Relaxed structures: P4/mbm Hf3Ge2(110) on Cm ScAl3N4(010) [wurtzite (11-20)]

3 cells of Hf3Ge2(110) on 2 of ScAl3N4(010), with [1-10] along [101]; the film is strained by +1.2% and +0.9% in the plane and −0.6% along its normal. The learned potential PET-MAD placed the film on the substrate, for up to three pairs of terminations. DFT then relaxed up to 6 Å on each side of the interface, with the rest of the substrate held and the rest of the film rigid, and the same atoms of each slab alone.

The interface (72 Al, 36 Ge, 54 Hf, 96 N and 24 Sc atoms), relaxed in r2SCAN+rVV10:
282
Lattice="0.0003 10.1111 0 -11.1839 0 0 0 0 46.08" pbc="T T F"
Sc -8.468 4.989 6.574
Sc -2.876 4.989 6.574
N -6.631 9.406 6.655
N -1.039 9.406 6.655
N -8.326 1.934 6.94
N -2.735 1.934 6.94
N -6.542 4.471 6.858
N -0.95 4.471 6.858
N -8.405 6.927 6.935
N -2.813 6.927 6.935
Al -8.17 0.13 7.024
Al -2.578 0.13 7.024
Al -6.777 7.66 7.059
Al -1.185 7.66 7.059
Al -6.7 2.709 7.151
Al -1.108 2.709 7.151
Sc -11.158 10.06 8.25
Sc -5.566 10.06 8.25
N -9.457 4.414 8.269
N -3.865 4.414 8.269
Al -5.61 5.096 8.347
Al -0.018 5.096 8.347
N -11.178 2.033 8.446
N -5.586 2.033 8.446
Al -9.355 2.548 8.395
Al -3.763 2.548 8.395
N -11.182 7.06 8.402
N -5.59 7.06 8.402
Al -9.315 7.601 8.39
Al -3.723 7.601 8.39
N -9.179 9.515 8.388
N -3.587 9.515 8.388
Sc -8.412 5.04 9.926
Sc -2.819 5.04 9.926
N -6.603 9.48 9.927
N -1.011 9.48 9.927
Al -8.343 0.035 9.995
Al -2.751 0.035 9.995
N -8.364 2.008 9.999
N -2.772 2.008 9.999
Al -6.498 2.615 10.036
Al -0.906 2.615 10.036
N -6.408 4.523 9.992
N -0.816 4.523 9.992
N -8.4 7.117 10.014
N -2.808 7.117 10.014
Al -6.548 7.603 10.02
Al -0.956 7.603 10.02
N -11.182 2.079 11.58
N -5.59 2.079 11.58
Al -9.321 2.544 11.58
Al -3.729 2.544 11.58
N -9.426 4.414 11.58
N -3.834 4.414 11.58
Al -11.147 5.108 11.58
Al -5.555 5.108 11.58
N -11.145 7.068 11.58
N -5.553 7.068 11.58
Al -9.277 7.681 11.58
Al -3.685 7.681 11.58
N -9.186 9.583 11.58
N -3.594 9.583 11.58
Sc -11.182 10.11 11.58
Sc -5.59 10.11 11.58
Al -8.351 0.052 13.181
Al -2.759 0.052 13.181
N -8.349 2.012 13.181
N -2.757 2.012 13.181
Al -6.482 2.625 13.181
Al -0.89 2.625 13.181
N -6.39 4.527 13.181
N -0.798 4.527 13.181
Sc -8.386 5.054 13.181
Sc -2.795 5.054 13.181
N -8.385 7.134 13.181
N -2.793 7.134 13.181
Al -6.525 7.6 13.181
Al -0.933 7.6 13.181
N -6.63 9.47 13.181
N -1.038 9.47 13.181
N -11.182 2.079 14.782
N -5.59 2.079 14.782
Al -9.321 2.544 14.782
Al -3.729 2.544 14.782
N -9.426 4.414 14.782
N -3.834 4.414 14.782
Al -11.147 5.108 14.782
Al -5.555 5.108 14.782
N -11.145 7.068 14.782
N -5.553 7.068 14.782
Al -9.277 7.681 14.782
Al -3.685 7.681 14.782
N -9.186 9.583 14.782
N -3.594 9.583 14.782
Sc -11.182 10.11 14.782
Sc -5.59 10.11 14.782
Al -8.351 0.052 16.383
Al -2.759 0.052 16.383
N -8.349 2.012 16.383
N -2.757 2.012 16.383
Al -6.482 2.625 16.383
Al -0.89 2.625 16.383
N -6.39 4.527 16.383
N -0.798 4.527 16.383
Sc -8.386 5.054 16.383
Sc -2.795 5.054 16.383
N -8.385 7.134 16.383
N -2.793 7.134 16.383
Al -6.525 7.6 16.383
Al -0.933 7.6 16.383
N -6.63 9.47 16.383
N -1.038 9.47 16.383
N -11.182 2.079 17.983
N -5.59 2.079 17.983
Al -9.321 2.544 17.983
Al -3.729 2.544 17.983
N -9.426 4.414 17.983
N -3.834 4.414 17.983
Al -11.147 5.108 17.983
Al -5.555 5.108 17.983
N -11.145 7.068 17.983
N -5.553 7.068 17.983
Al -9.277 7.681 17.983
Al -3.685 7.681 17.983
N -9.186 9.583 17.983
N -3.594 9.583 17.983
Sc -11.182 10.11 17.983
Sc -5.59 10.11 17.983
N -2.791 7.111 19.544
Al -8.356 0.053 19.601
Al -2.771 0.051 19.584
N -8.361 2.023 19.599
N -2.761 2.018 19.573
Al -6.49 2.618 19.56
Al -0.89 2.617 19.574
N -6.402 4.522 19.575
N -0.8 4.521 19.582
Sc -8.4 5.025 19.63
Sc -2.801 5.032 19.624
N -8.384 7.107 19.565
Al -6.538 7.599 19.563
Al -0.937 7.604 19.555
N -6.629 9.475 19.597
N -1.035 9.481 19.598
N -5.599 2.046 21.122
Al -3.752 2.546 21.145
N -11.122 7.051 21.123
N -5.583 7.052 21.145
Al -3.723 7.647 21.105
Al -9.267 7.664 21.146
N -11.176 2.064 21.154
Al -9.333 2.541 21.209
Al -11.145 5.088 21.18
Al -5.563 5.1 21.172
N -9.171 9.57 21.213
N -3.668 9.56 21.158
Sc -11.163 10.109 21.214
N -9.405 4.419 21.301
N -3.828 4.419 21.273
Sc -5.671 10.078 21.262
N -2.742 7.015 22.584
Al -0.971 7.588 22.63
Al -2.81 0.063 22.723
N -2.768 2.013 22.713
Al -6.504 2.563 22.7
N -6.428 4.468 22.741
N -1.11 9.452 22.728
N -8.339 2.017 22.818
Al -0.876 2.566 22.768
N -0.813 4.451 22.751
N -8.401 7.057 22.759
Al -6.531 7.548 22.771
Al -8.457 0.01 22.924
N -6.72 9.393 22.896
Sc -8.417 5.013 22.977
Sc -2.809 4.969 22.96
N -5.557 1.801 24.107
Al -3.522 7.643 24.123
N -10.982 1.927 24.185
N -5.318 6.975 24.162
N -0.122 7.003 24.205
Al -9.52 7.666 24.178
Al -3.827 2.465 24.262
Al -5.63 5.048 24.321
Al -0.07 5.079 24.338
Al -9.234 2.642 24.379
N -9.556 9.493 24.368
N -3.467 9.477 24.367
Sc -5.51 9.825 24.474
Sc -0.427 10.019 24.529
N -3.904 4.331 24.67
N -9.442 4.564 24.806
Ge -6.441 1.81 25.873
Ge -10.621 1.749 26.134
Ge -2.56 1.713 26.113
Hf -8.21 6.269 26.233
Hf -0.865 6.966 26.212
Hf -5.043 6.867 26.294
Hf -2.94 4.328 26.572
Hf -9.599 9.209 26.557
Hf -3.135 9.257 26.575
Hf -10.319 4.278 26.948
Hf -6.405 4.222 27.132
Hf -6.607 9.286 27.176
Hf -8.361 1.754 27.781
Hf -4.675 1.677 27.971
Hf -1.015 1.692 28.103
Ge -10.175 6.77 28.113
Ge -2.857 6.764 28.122
Ge -6.602 6.74 28.359
Hf -0.956 5.068 29.436
Hf -0.912 8.486 29.431
Ge -2.835 0.287 29.527
Ge -10.215 0.35 29.482
Ge -10.268 3.042 29.529
Ge -2.826 3.077 29.544
Hf -8.422 5.01 29.529
Hf -4.66 5.044 29.511
Hf -4.714 8.466 29.537
Ge -6.558 0.399 29.584
Ge -6.533 3.022 29.577
Hf -8.386 8.464 29.588
Ge -10.286 6.744 30.798
Ge -2.798 6.771 30.793
Ge -6.532 6.737 30.879
Hf -8.402 1.697 31.239
Hf -4.674 1.697 31.239
Hf -0.946 1.697 31.239
Hf -10.266 4.225 32.033
Hf -6.538 4.225 32.033
Hf -2.81 4.225 32.033
Hf -10.266 9.281 32.033
Hf -6.538 9.281 32.033
Hf -2.81 9.281 32.033
Hf -8.402 6.753 32.826
Hf -4.674 6.753 32.826
Hf -0.946 6.753 32.826
Ge -10.266 1.698 33.226
Ge -6.538 1.698 33.226
Ge -2.81 1.698 33.226
Hf -8.402 3.422 34.525
Hf -4.674 3.422 34.525
Hf -0.946 3.422 34.525
Ge -10.266 5.433 34.525
Ge -6.538 5.433 34.525
Ge -2.81 5.433 34.525
Ge -10.266 8.073 34.525
Ge -6.538 8.073 34.525
Ge -2.81 8.073 34.525
Hf -8.402 10.084 34.525
Hf -4.674 10.084 34.525
Hf -0.946 10.084 34.525
Ge -10.267 1.697 35.849
Ge -6.539 1.697 35.849
Ge -2.811 1.697 35.849
Hf -8.404 6.755 36.258
Hf -4.676 6.755 36.258
Hf -0.948 6.755 36.258
Hf -10.268 4.236 36.987
Hf -6.54 4.236 36.987
Hf -2.812 4.236 36.987
Hf -10.27 9.269 36.986
Hf -6.542 9.269 36.986
Hf -2.814 9.269 36.986
Hf -8.405 1.696 37.92
Hf -4.678 1.696 37.92
Hf -0.95 1.696 37.92
Ge -10.269 6.752 38.385
Ge -6.541 6.752 38.385
Ge -2.813 6.752 38.385
Hf -8.408 4.894 39.279
Hf -4.68 4.894 39.279
Hf -0.952 4.894 39.279
Hf -8.407 8.611 39.281
Hf -4.679 8.611 39.281
Hf -0.951 8.611 39.281
Ge -10.271 0.391 39.534
Ge -6.543 0.391 39.534
Ge -2.815 0.391 39.534
Ge -10.27 3.003 39.535
Ge -6.542 3.003 39.535
Ge -2.814 3.003 39.535

The strained slab of P4/mbm Hf3Ge2(110) alone (36 Ge and 54 Hf atoms), relaxed in r2SCAN+rVV10:
90
Lattice="0.0003 10.1111 0 -11.1839 0 0 0 0 26.88" pbc="T T F"
Ge -10.207 1.747 6.586
Ge -6.48 1.746 6.584
Ge -2.754 1.747 6.586
Hf -8.35 6.796 7.046
Hf -4.611 6.802 7.047
Hf -0.89 6.811 7.042
Hf -10.265 4.272 7.716
Hf -6.465 4.265 7.726
Hf -2.713 4.276 7.714
Hf -10.159 9.335 7.72
Hf -6.504 9.329 7.713
Hf -2.778 9.339 7.726
Hf -4.617 1.749 8.6
Hf -0.888 1.734 8.603
Hf -8.345 1.757 8.603
Ge -10.211 6.802 8.949
Ge -6.481 6.802 8.944
Ge -2.749 6.802 8.949
Hf -8.348 5.078 10.238
Hf -4.612 5.08 10.237
Hf -0.89 5.082 10.243
Hf -8.342 8.522 10.239
Hf -4.62 8.524 10.237
Hf -0.887 8.53 10.24
Ge -10.205 0.401 10.255
Ge -6.482 0.404 10.252
Ge -2.756 0.399 10.256
Ge -10.212 3.092 10.254
Ge -6.479 3.096 10.256
Ge -2.751 3.09 10.252
Ge -10.208 6.803 11.556
Ge -6.48 6.799 11.555
Ge -2.753 6.806 11.557
Hf -8.345 1.747 11.963
Hf -4.617 1.747 11.963
Hf -0.889 1.747 11.963
Hf -10.209 4.275 12.757
Hf -6.48 4.275 12.757
Hf -2.752 4.275 12.757
Hf -10.208 9.33 12.757
Hf -6.48 9.33 12.757
Hf -2.752 9.33 12.757
Hf -8.345 6.803 13.55
Hf -4.617 6.803 13.55
Hf -0.888 6.803 13.55
Ge -10.209 1.747 13.95
Ge -6.481 1.747 13.95
Ge -2.753 1.747 13.95
Hf -8.345 0.023 15.249
Hf -4.617 0.023 15.249
Hf -0.889 0.023 15.249
Hf -8.345 3.472 15.249
Hf -4.617 3.472 15.249
Hf -0.889 3.472 15.249
Ge -10.209 5.482 15.249
Ge -6.481 5.482 15.249
Ge -2.752 5.482 15.249
Ge -10.208 8.123 15.249
Ge -6.48 8.123 15.249
Ge -2.752 8.123 15.249
Ge -10.209 1.747 16.573
Ge -6.481 1.747 16.573
Ge -2.753 1.747 16.573
Hf -8.346 6.805 16.982
Hf -4.618 6.805 16.982
Hf -0.89 6.805 16.982
Hf -10.211 4.285 17.711
Hf -6.483 4.285 17.711
Hf -2.755 4.285 17.711
Hf -10.212 9.319 17.71
Hf -6.484 9.319 17.71
Hf -2.756 9.319 17.71
Hf -8.348 1.745 18.645
Hf -4.62 1.745 18.645
Hf -0.892 1.745 18.645
Ge -10.212 6.802 19.109
Ge -6.484 6.802 19.109
Ge -2.756 6.802 19.109
Hf -8.35 4.944 20.003
Hf -4.622 4.944 20.003
Hf -0.895 4.944 20.003
Hf -8.349 8.66 20.005
Hf -4.621 8.66 20.005
Hf -0.893 8.66 20.005
Ge -10.214 0.44 20.258
Ge -6.486 0.44 20.258
Ge -2.758 0.44 20.258
Ge -10.213 3.053 20.259
Ge -6.485 3.053 20.259
Ge -2.757 3.053 20.259

The interface (72 Al, 36 Ge, 54 Hf, 96 N and 24 Sc atoms), relaxed in r2SCAN+rVV10:
282
Lattice="0.0003 10.1111 0 -11.1839 0 0 0 0 48" pbc="T T F"
Sc -8.468 4.989 7.215
Sc -2.876 4.989 7.215
N -6.631 9.406 7.296
N -1.039 9.406 7.296
N -6.542 4.471 7.499
N -0.95 4.471 7.499
N -8.326 1.934 7.582
N -2.735 1.934 7.582
N -8.405 6.927 7.576
N -2.813 6.927 7.576
Al -8.17 0.13 7.666
Al -2.578 0.13 7.666
Al -6.777 7.66 7.7
Al -1.185 7.66 7.7
Al -6.7 2.709 7.793
Al -1.108 2.709 7.793
N -9.457 4.414 8.91
N -3.865 4.414 8.91
Sc -11.158 10.06 8.891
Sc -5.566 10.06 8.891
Al -9.355 2.548 9.036
Al -3.763 2.548 9.036
Al -5.61 5.096 8.989
Al -0.018 5.096 8.989
N -11.182 7.06 9.044
N -5.59 7.06 9.044
Al -9.315 7.601 9.032
Al -3.723 7.601 9.032
N -9.179 9.515 9.029
N -3.587 9.515 9.029
N -11.178 2.033 9.087
N -5.586 2.033 9.087
Al -8.343 0.035 10.636
Al -2.751 0.035 10.636
N -8.364 2.008 10.64
N -2.772 2.008 10.64
N -6.408 4.523 10.633
N -0.816 4.523 10.633
Sc -8.412 5.04 10.568
Sc -2.819 5.04 10.568
N -6.603 9.48 10.568
N -1.011 9.48 10.568
Al -6.498 2.615 10.677
Al -0.906 2.615 10.677
N -8.4 7.117 10.655
N -2.808 7.117 10.655
Al -6.548 7.603 10.661
Al -0.956 7.603 10.661
N -11.182 2.079 12.222
N -5.59 2.079 12.222
Al -9.321 2.544 12.222
Al -3.729 2.544 12.222
N -9.426 4.414 12.222
N -3.834 4.414 12.222
Al -11.147 5.108 12.222
Al -5.555 5.108 12.222
N -11.145 7.068 12.222
N -5.553 7.068 12.222
Al -9.277 7.681 12.222
Al -3.685 7.681 12.222
N -9.186 9.583 12.222
N -3.594 9.583 12.222
Sc -11.182 10.11 12.222
Sc -5.59 10.11 12.222
Al -8.351 0.052 13.822
Al -2.759 0.052 13.822
N -8.349 2.012 13.822
N -2.757 2.012 13.822
Al -6.482 2.625 13.822
Al -0.89 2.625 13.822
N -6.39 4.527 13.822
N -0.798 4.527 13.822
Sc -8.386 5.054 13.822
Sc -2.795 5.054 13.822
N -8.385 7.134 13.822
N -2.793 7.134 13.822
Al -6.525 7.6 13.822
Al -0.933 7.6 13.822
N -6.63 9.47 13.822
N -1.038 9.47 13.822
N -11.182 2.079 15.423
N -5.59 2.079 15.423
Al -9.321 2.544 15.423
Al -3.729 2.544 15.423
N -9.426 4.414 15.423
N -3.834 4.414 15.423
Al -11.147 5.108 15.423
Al -5.555 5.108 15.423
N -11.145 7.068 15.423
N -5.553 7.068 15.423
Al -9.277 7.681 15.423
Al -3.685 7.681 15.423
N -9.186 9.583 15.423
N -3.594 9.583 15.423
Sc -11.182 10.11 15.423
Sc -5.59 10.11 15.423
Al -8.351 0.052 17.024
Al -2.759 0.052 17.024
N -8.349 2.012 17.024
N -2.757 2.012 17.024
Al -6.482 2.625 17.024
Al -0.89 2.625 17.024
N -6.39 4.527 17.024
N -0.798 4.527 17.024
Sc -8.386 5.054 17.024
Sc -2.795 5.054 17.024
N -8.385 7.134 17.024
N -2.793 7.134 17.024
Al -6.525 7.6 17.024
Al -0.933 7.6 17.024
N -6.63 9.47 17.024
N -1.038 9.47 17.024
N -11.182 2.079 18.625
N -5.59 2.079 18.625
Al -9.321 2.544 18.625
Al -3.729 2.544 18.625
N -9.426 4.414 18.625
N -3.834 4.414 18.625
Al -11.147 5.108 18.625
Al -5.555 5.108 18.625
N -11.145 7.068 18.625
N -5.553 7.068 18.625
Al -9.277 7.681 18.625
Al -3.685 7.681 18.625
N -9.186 9.583 18.625
N -3.594 9.583 18.625
Sc -11.182 10.11 18.625
Sc -5.59 10.11 18.625
Al -8.341 0.053 20.202
Al -2.739 0.069 20.159
N -8.369 2.035 20.223
N -2.769 2.046 20.197
Al -6.498 2.596 20.217
Al -0.889 2.605 20.206
N -6.395 4.514 20.225
N -0.797 4.516 20.219
N -8.385 7.087 20.225
N -2.785 7.075 20.186
Al -6.546 7.626 20.231
Al -0.943 7.623 20.214
Sc -8.397 5.015 20.272
Sc -2.806 5.008 20.276
N -6.603 9.502 20.282
N -1.003 9.503 20.278
N -3.645 9.517 21.603
Al -3.824 2.572 21.732
Al -3.72 7.634 21.732
N -9.201 9.517 21.712
N -5.646 2.017 21.815
N -0.007 2.019 21.795
Al -9.369 2.563 21.798
Al -11.171 5.135 21.804
Al -5.609 5.137 21.82
N -11.169 7.085 21.824
Al -9.291 7.635 21.81
N -9.436 4.449 21.945
N -3.875 4.448 21.946
N -5.624 7.095 21.869
Sc -11.175 10.028 21.995
Sc -5.606 10.012 22.015
Al -2.86 0.032 23.147
N -2.788 1.962 23.196
Al -8.473 0.044 23.305
Al -1.007 2.625 23.27
N -0.872 4.503 23.33
N -2.837 7.045 23.331
N -8.437 1.978 23.366
Al -6.593 2.585 23.382
N -6.541 4.508 23.373
Al -1.023 7.53 23.407
Al -6.625 7.579 23.539
N -1.239 9.391 23.52
N -8.505 7.11 23.555
N -6.829 9.434 23.617
Sc -8.521 4.986 23.682
Sc -2.85 4.995 23.66
N -4.09 9.677 24.37
N -9.822 9.896 24.543
Al -3.831 2.263 24.673
Al -3.805 7.904 24.662
Al -9.667 1.972 24.847
Al -5.513 4.984 24.811
N -5.649 2.117 24.914
Al -9.64 8.005 24.863
N -0.39 2.175 24.96
Al -0.022 4.907 24.972
N -5.385 6.847 24.959
N -0.057 6.863 24.959
Sc -5.785 0.064 25.228
Sc -0.563 0.073 25.27
N -3.937 4.102 25.253
N -9.461 4.065 25.373
Hf -0.998 3.036 26.924
Hf -4.968 3.08 26.979
Hf -0.971 6.729 26.979
Ge -3.018 1.203 27.095
Hf -4.982 6.827 27.128
Ge -2.95 8.606 27.112
Hf -8.649 3.441 27.15
Ge -6.875 8.72 27.313
Ge -10.164 1.231 27.422
Ge -6.957 1.231 27.441
Ge -10.291 8.712 27.356
Hf -8.59 6.702 27.497
Ge -6.653 4.933 28.347
Ge -2.947 4.964 28.266
Ge -10.512 4.962 28.429
Hf -1.115 10.03 28.719
Hf -4.84 10.005 28.782
Hf -8.575 9.954 29.113
Hf -2.974 2.445 29.615
Hf -2.951 7.467 29.643
Hf -10.479 2.467 29.731
Hf -6.687 2.459 29.746
Hf -10.509 7.478 29.737
Hf -6.667 7.476 29.73
Hf -8.577 4.98 30.446
Hf -4.805 4.956 30.415
Hf -1.158 4.954 30.457
Ge -2.967 10.018 30.81
Ge -10.527 10.022 30.903
Ge -6.636 10.02 30.918
Hf -8.573 1.631 32.18
Hf -4.845 1.631 32.18
Hf -1.117 1.631 32.18
Ge -10.437 3.641 32.18
Ge -6.709 3.641 32.18
Ge -2.981 3.641 32.18
Ge -10.437 6.282 32.18
Ge -6.709 6.282 32.18
Ge -2.981 6.282 32.18
Hf -8.573 8.293 32.18
Hf -4.845 8.293 32.18
Hf -1.117 8.293 32.18
Ge -10.437 10.018 33.478
Ge -6.709 10.018 33.478
Ge -2.981 10.018 33.478
Hf -8.573 4.962 33.878
Hf -4.845 4.962 33.878
Hf -1.117 4.962 33.878
Hf -10.437 2.434 34.671
Hf -6.709 2.434 34.671
Hf -2.981 2.434 34.671
Hf -10.437 7.49 34.671
Hf -6.709 7.49 34.671
Hf -2.981 7.49 34.671
Hf -8.573 10.018 35.465
Hf -4.845 10.018 35.465
Hf -1.117 10.018 35.465
Ge -10.438 4.962 35.869
Ge -6.71 4.962 35.869
Ge -2.982 4.962 35.869
Ge -10.438 1.239 37.159
Ge -6.71 1.239 37.159
Ge -2.982 1.239 37.159
Hf -8.568 3.232 37.168
Hf -4.84 3.232 37.168
Hf -1.112 3.232 37.168
Hf -8.57 6.696 37.168
Hf -4.842 6.696 37.168
Hf -1.114 6.696 37.168
Ge -10.435 8.683 37.16
Ge -6.707 8.683 37.16
Ge -2.979 8.683 37.16
Ge -10.435 4.961 38.445
Ge -6.707 4.961 38.445
Ge -2.978 4.961 38.445
Hf -8.582 10.017 38.826
Hf -4.854 10.017 38.826
Hf -1.126 10.017 38.826
Hf -10.445 2.426 39.713
Hf -6.717 2.426 39.713
Hf -2.989 2.426 39.713
Hf -10.427 7.498 39.714
Hf -6.699 7.498 39.714
Hf -2.971 7.498 39.714
Hf -8.572 4.96 40.324
Hf -4.844 4.96 40.324
Hf -1.116 4.96 40.324
Ge -10.438 10.018 40.817
Ge -6.71 10.018 40.817
Ge -2.982 10.018 40.817

The strained slab of P4/mbm Hf3Ge2(110) alone (36 Ge and 54 Hf atoms), relaxed in r2SCAN+rVV10:
90
Lattice="0.0003 10.1111 0 -11.1839 0 0 0 0 26.88" pbc="T T F"
Ge -10.381 1.256 6.583
Ge -6.653 1.256 6.583
Ge -2.925 1.256 6.583
Ge -10.381 8.712 6.583
Ge -6.652 8.711 6.583
Ge -2.925 8.711 6.583
Hf -8.517 3.135 6.849
Hf -4.789 3.135 6.849
Hf -1.061 3.135 6.849
Hf -8.517 6.833 6.849
Hf -4.789 6.832 6.849
Hf -1.061 6.832 6.849
Ge -10.38 4.984 7.763
Ge -6.653 4.984 7.763
Ge -2.924 4.984 7.763
Hf -8.516 10.039 8.207
Hf -4.788 10.039 8.207
Hf -1.061 10.039 8.207
Hf -10.38 2.446 9.163
Hf -6.652 2.447 9.163
Hf -2.925 2.447 9.163
Hf -10.381 7.52 9.163
Hf -6.652 7.52 9.163
Hf -2.925 7.52 9.163
Hf -8.516 4.983 9.904
Hf -4.789 4.983 9.904
Hf -1.061 4.983 9.904
Ge -10.381 10.039 10.29
Ge -6.653 10.039 10.29
Ge -2.925 10.039 10.291
Hf -8.516 1.653 11.627
Hf -4.788 1.653 11.627
Hf -1.06 1.653 11.627
Ge -10.38 3.663 11.627
Ge -6.652 3.663 11.627
Ge -2.924 3.663 11.627
Ge -10.38 6.304 11.627
Ge -6.652 6.304 11.627
Ge -2.924 6.304 11.627
Hf -8.516 8.315 11.627
Hf -4.788 8.315 11.627
Hf -1.06 8.315 11.627
Ge -10.38 10.039 12.926
Ge -6.652 10.039 12.926
Ge -2.924 10.039 12.926
Hf -8.516 4.983 13.325
Hf -4.788 4.983 13.325
Hf -1.06 4.983 13.325
Hf -10.38 2.455 14.119
Hf -6.652 2.455 14.119
Hf -2.924 2.455 14.119
Hf -10.38 7.511 14.119
Hf -6.652 7.511 14.119
Hf -2.924 7.511 14.119
Hf -8.516 10.039 14.912
Hf -4.788 10.039 14.912
Hf -1.06 10.039 14.912
Ge -10.381 4.983 15.317
Ge -6.653 4.983 15.317
Ge -2.925 4.983 15.317
Ge -10.381 1.26 16.607
Ge -6.653 1.26 16.607
Ge -2.925 1.26 16.607
Hf -8.511 3.253 16.615
Hf -4.783 3.253 16.615
Hf -1.055 3.253 16.615
Hf -8.514 6.718 16.616
Hf -4.786 6.718 16.616
Hf -1.058 6.718 16.616
Ge -10.378 8.705 16.608
Ge -6.65 8.705 16.608
Ge -2.922 8.705 16.608
Ge -10.378 4.983 17.893
Ge -6.65 4.983 17.893
Ge -2.922 4.983 17.893
Hf -8.525 10.038 18.274
Hf -4.797 10.038 18.274
Hf -1.069 10.038 18.274
Hf -10.388 2.447 19.16
Hf -6.66 2.447 19.16
Hf -2.933 2.447 19.16
Hf -10.37 7.519 19.161
Hf -6.642 7.519 19.161
Hf -2.914 7.519 19.161
Hf -8.515 4.982 19.772
Hf -4.787 4.982 19.772
Hf -1.059 4.982 19.772
Ge -10.381 10.04 20.264
Ge -6.653 10.04 20.264
Ge -2.925 10.04 20.264
